Relaxed crystal structures

Hf4O5N2 (I4cm), relaxed in r2SCAN:
{"group": "I4cm", "cell": {"a": 10.127, "c": 10.008}, "sites": [["Hf", "4a", 0, 0, 0], ["Hf", "4b", 0.5, 0, 0.0338], ["Hf", "8c", 0.229, 0.729, 0.024], ["Hf", "16d", 0.0299, 0.2449, 0.2511], ["O", "8c", 0.1223, 0.6223, 0.1827], ["O", "16d", 0.1025, 0.1378, 0.626], ["O", "16d", 0.1165, 0.1504, 0.8807], ["N", "8c", 0.11, 0.61, 0.8922], ["N", "8c", 0.1365, 0.6365, 0.6119]]}

Zr4O5N2 (P1), relaxed in r2SCAN:
{"group": "P1", "cell": {"a": 6.313, "b": 6.306, "c": 8.732, "alpha": 61.85, "beta": 118.08, "gamma": 109.18}, "sites": [["Zr", "1a", 0, 0, 0], ["Zr", "1a", 0.4637, 0.4572, 0.0005], ["Zr", "1a", 0.6784, 0.8797, 0.2606], ["Zr", "1a", 0.3541, 0.1468, 0.7334], ["Zr", "1a", 0.1403, 0.346, 0.258], ["Zr", "1a", 0.8877, 0.6844, 0.742], ["Zr", "1a", 0.2908, 0.7776, 0.5245], ["Zr", "1a", 0.7489, 0.2549, 0.4759], ["N", "1a", 0.0382, 0.9746, 0.2725], ["N", "1a", 0.9925, 0.0512, 0.7282], ["N", "1a", 0.6091, 0.8717, 0.4763], ["N", "1a", 0.4232, 0.1588, 0.52], ["O", "1a", 0.4894, 0.5476, 0.2118], ["O", "1a", 0.5381, 0.4835, 0.7826], ["O", "1a", 0.7665, 0.2677, 0.2338], ["O", "1a", 0.267, 0.7597, 0.7664], ["O", "1a", 0.3747, 0.0877, 0.0454], ["O", "1a", 0.6544, 0.9852, 0.9545], ["O", "1a", 0.9584, 0.6539, 0.0304], ["O", "1a", 0.097, 0.371, 0.9694], ["O", "1a", 0.1557, 0.4492, 0.4604], ["O", "1a", 0.8707, 0.578, 0.5383]]}

Zr4O5N2 (Aea2), relaxed in r2SCAN:
{"group": "Aea2", "cell": {"a": 10.22, "b": 10.188, "c": 10.215}, "sites": [["Zr", "4a", 0, 0, 0.0035], ["Zr", "4a", 0, 0, 0.5], ["Zr", "8b", 0.2374, 0.7406, -0.0071], ["Zr", "8b", 0.0251, 0.7537, 0.7304], ["Zr", "8b", 0.2424, 0.015, 0.7323], ["N", "8b", 0.115, 0.6119, 0.8602], ["N", "8b", 0.1334, 0.3758, 0.0993], ["O", "8b", 0.115, 0.1604, 0.8623], ["O", "8b", 0.8524, 0.1093, 0.8741], ["O", "8b", 0.1076, 0.8804, 0.1436], ["O", "8b", 0.1361, 0.1178, 0.0997], ["O", "8b", 0.123, 0.6338, 0.1201]]}

Zr4O5N2 (Cc), relaxed in r2SCAN:
{"group": "Ia", "cell": {"a": 10.228, "b": 10.221, "c": 10.164, "beta": 90.03}, "sites": [["Zr", "4a", 0, 0.2509, 0], ["Zr", "4a", 0.4975, 0.2514, 0.0272], ["Zr", "4a", 0.2158, 0.9783, 0.0101], ["Zr", "4a", 0.7576, 0.5212, 0.0156], ["Zr", "4a", 0.0191, 0.4915, 0.2383], ["Zr", "4a", 0.7497, 0.2795, 0.2427], ["Zr", "4a", 0.9685, 0.0162, 0.2374], ["Zr", "4a", 0.2252, 0.2264, 0.2342], ["O", "4a", 0.1059, 0.8656, 0.1693], ["O", "4a", 0.8743, 0.6339, 0.1625], ["N", "4a", 0.0978, 0.3889, 0.6168], ["O", "4a", 0.8503, 0.3565, 0.6142], ["O", "4a", 0.8823, 0.1128, 0.6165], ["N", "4a", 0.1273, 0.1406, 0.6182], ["O", "4a", 0.1116, 0.4026, 0.8699], ["O", "4a", 0.8425, 0.3696, 0.8656], ["O", "4a", 0.8707, 0.0925, 0.8668], ["O", "4a", 0.1452, 0.1351, 0.8716], ["N", "4a", 0.1011, 0.8598, 0.8824], ["O", "4a", 0.8832, 0.6412, 0.8831], ["N", "4a", 0.1288, 0.8833, 0.5995], ["O", "4a", 0.8583, 0.613, 0.6046]]}

Ti4O5N2 (P-1), relaxed in r2SCAN:
{"group": "P-1", "cell": {"a": 5.607, "b": 7.102, "c": 6.864, "alpha": 63.92, "beta": 104.31, "gamma": 108.29}, "sites": [["Ti", "2i", 0.2257, 0.1002, 0.1298], ["Ti", "2i", 0.2242, 0.5904, 0.1377], ["Ti", "2i", 0.6748, 0.2312, 0.3957], ["Ti", "2i", 0.6981, 0.7532, 0.4061], ["O", "2i", 0.1027, 0.8467, 0.0317], ["O", "2i", 0.5825, 0.7337, 0.1207], ["O", "2i", 0.8619, 0.417, 0.1565], ["N", "2i", 0.3322, 0.3001, 0.2767], ["N", "2i", 0.525, 0.985, 0.3203], ["O", "2i", 0.0359, 0.8716, 0.3941], ["O", "2i", 0.2883, 0.562, 0.4406]]}

Zr4O5N2 (C2/c), relaxed in r2SCAN:
{"group": "C2/c", "cell": {"a": 12.028, "b": 5.162, "c": 10.272, "beta": 121.27}, "sites": [["Zr", "8f", 0.1405, 0.0466, 0.1743], ["Zr", "8f", 0.1432, 0.4809, 0.4447], ["O", "4e", 0, 0.2707, 0.25], ["O", "8f", -0.0213, 0.7659, 0.0377], ["O", "8f", 0.2147, 0.7735, 0.3596], ["N", "8f", 0.261, 0.2753, 0.3773]]}

Zr4O5N2 (Fmm2), relaxed in r2SCAN:
{"group": "Fmm2", "cell": {"a": 14.508, "b": 14.497, "c": 10.152}, "sites": [["Zr", "4a", 0, 0, 0.0477], ["Zr", "4a", 0, 0, 0.5346], ["Zr", "8b", 0.25, 0.25, 0.0015], ["Zr", "8d", 0.2268, 0, 0.0223], ["Zr", "8c", 0, 0.2295, 0.5184], ["Zr", "16e", 0.1209, 0.1444, 0.2429], ["Zr", "16e", 0.1414, 0.1204, 0.7375], ["N", "8d", 0.1167, 0, 0.1712], ["N", "8d", 0.1363, 0, 0.6059], ["N", "16e", 0.1306, 0.2368, 0.62], ["O", "8c", 0, 0.1165, 0.6684], ["O", "8c", 0, 0.1378, 0.11], ["O", "8d", 0.1083, 0, 0.889], ["O", "8c", 0, 0.1088, 0.3879], ["O", "16e", 0.2354, 0.1258, 0.119], ["O", "16e", 0.1045, 0.2322, 0.8719], ["O", "16e", 0.2372, 0.1228, 0.3716]]}

Zr4O5N2 (C2/c), relaxed in r2SCAN:
{"group": "I2/a", "cell": {"a": 10.2, "b": 10.224, "c": 10.128, "beta": 89.23}, "sites": [["Zr", "4a", 0, 0, 0], ["Zr", "4b", 0, 0.5, 0], ["Zr", "4e", 0.25, 0.2676, 0], ["Zr", "4e", 0.25, 0.7489, 0], ["Zr", "8f", 0.276, 0.9949, 0.258], ["Zr", "8f", 0.999, 0.2733, 0.2645], ["N", "8f", 0.1384, 0.3746, 0.3966], ["N", "8f", 0.1177, 0.3714, 0.1183], ["O", "8f", 0.1168, 0.6391, 0.1161], ["O", "8f", 0.1385, 0.8991, 0.1209], ["O", "8f", 0.1229, 0.1167, 0.331], ["O", "8f", 0.0872, 0.6316, 0.3673], ["O", "8f", 0.1419, 0.8734, 0.3735]]}

Hf4O5N2 (I4cm), relaxed in r2SCAN:
{"group": "I4cm", "cell": {"a": 10.15, "c": 10.183}, "sites": [["Hf", "4a", 0, 0, 0.012], ["Hf", "4b", 0.5, 0, 0.0329], ["Hf", "8c", 0.2289, 0.7289, 0.0179], ["Hf", "16d", 0.0224, 0.2321, 0.2397], ["O", "8c", 0.1081, 0.6081, 0.1709], ["N", "16d", 0.1114, 0.1412, 0.622], ["O", "16d", 0.1186, 0.1554, 0.873], ["O", "8c", 0.1078, 0.6078, 0.89], ["O", "8c", 0.1334, 0.6334, 0.6007]]}

Sc4O5F2 (I4cm), relaxed in r2SCAN:
{"group": "I4cm", "cell": {"a": 10.125, "c": 9.936}, "sites": [["Sc", "4a", 0, 0, 0.0129], ["Sc", "4b", 0.5, 0, 0.012], ["Sc", "8c", 0.2259, 0.7259, 0.0151], ["Sc", "16d", 0.0248, 0.2513, 0.2199], ["O", "8c", 0.1112, 0.6112, 0.1551], ["O", "16d", 0.1102, 0.1389, 0.6157], ["F", "16d", 0.1053, 0.1576, 0.8692], ["O", "8c", 0.1177, 0.6177, 0.8687], ["O", "8c", 0.1361, 0.6361, 0.582]]}
